Relaxed structures: Fm-3m Ar(111) on P63/mmc GaSe(0001)

1 cell of Ar(111) on 1 of GaSe(0001), with [1-10] along [11-20]; the film is strained by +2.6% and +2.6% in the plane and −2.1% along its normal. The learned potential PET-MAD placed the film on the substrate, for up to three pairs of terminations. DFT then relaxed up to 6 Å on each side of the interface, with the rest of the substrate held and the rest of the film rigid, and the same atoms of each slab alone.

The interface (Ar7Ga6Se6), relaxed in r2SCAN+rVV10:
19
Lattice="3.7575 0 0 -1.8787 3.2541 0 0 0 56" pbc="T T F"
Se -0.001 2.173 6.904
Ga 1.877 1.087 8.068
Ga 1.88 1.085 10.508
Se 0 2.169 11.67
Se 1.879 1.085 14.929
Ga 0 2.169 16.089
Ga 0 2.169 18.522
Se 1.879 1.085 19.681
Se 0 2.169 22.941
Ga 1.878 1.084 24.103
Ga 1.879 1.079 26.544
Se 0 2.164 27.706
Ar 1.869 1.06 31.134
Ar 1.83 3.206 34.112
Ar 1.878 1.036 37.129
Ar 1.878 3.205 40.056
Ar -0.001 2.121 42.983
Ar 1.839 1.018 46.065
Ar 1.847 3.191 49.096

The strained slab of Fm-3m Ar(111) alone (Ar7), relaxed in r2SCAN+rVV10:
7
Lattice="3.7575 0 0 -1.8787 3.2541 0 0 0 32" pbc="T T F"
Ar 1.855 1.066 7.009
Ar 1.823 3.215 9.996
Ar 1.878 1.036 13.024
Ar 1.878 3.205 15.951
Ar -0.001 2.121 18.878
Ar 1.839 1.018 21.96
Ar 1.847 3.191 24.991
